Relaxed crystal structures

Pr2TiO5 (Pnma), relaxed in r2SCAN:
{"group": "Pnma", "cell": {"a": 10.866, "b": 3.878, "c": 11.531}, "sites": [["Pr", "4c", 0.1031, 0.25, 0.2186], ["Pr", "4c", 0.138, 0.25, 0.5562], ["Ti", "4c", 0.1852, 0.25, 0.8744], ["O", "4c", 0.0264, 0.25, 0.8392], ["O", "4c", 0.2229, 0.25, 0.0338], ["O", "4c", 0.2641, 0.25, 0.3772], ["O", "4c", 0.2695, 0.25, 0.7299], ["O", "4c", 0.4907, 0.25, 0.1036]]}

RuGe (P213), relaxed in r2SCAN:
{"group": "P2_13", "cell": {"a": 4.854}, "sites": [["Ru", "4a", 0.3727, 0.3727, 0.3727], ["Ge", "4a", 0.6639, 0.6639, 0.6639]]}

Pb2Ti3O8 (Cmc21), relaxed in r2SCAN:
{"group": "Cmc2_1", "cell": {"a": 3.698, "b": 21.317, "c": 9.422}, "sites": [["Pb", "4a", 0, 0.3653, 0.765], ["Pb", "4a", 0, 0.4687, 0.3697], ["Ti", "4a", 0, 0.2715, 0.1742], ["Ti", "4a", 0, 0.8426, 0.3935], ["Ti", "4a", 0, 0.8831, 0.0548], ["O", "4a", 0, 0.7988, 0.1835], ["O", "4a", 0, 0.3447, 0.3368], ["O", "4a", 0, 0.354, 0.0269], ["O", "4a", 0, 0.7788, 0.5163], ["O", "4a", 0, 0.792, 0.7971], ["O", "4a", 0, 0.9334, 0.2031], ["O", "4a", 0, 0.9128, 0.4977], ["O", "4a", 0, 0.9286, 0.8926]]}

Tb4RuTe (Pnma), relaxed in r2SCAN:
{"group": "Pnma", "cell": {"a": 8.124, "b": 4.023, "c": 19.408}, "sites": [["Tb", "4c", 0.0039, 0.25, 0.0673], ["Tb", "4c", 0.3572, 0.25, 0.9525], ["Tb", "4c", 0.3596, 0.25, 0.1432], ["Tb", "4c", 0.4553, 0.25, 0.7147], ["Ru", "4c", 0.2432, 0.25, 0.5497], ["Te", "4c", 0.2427, 0.25, 0.3096]]}
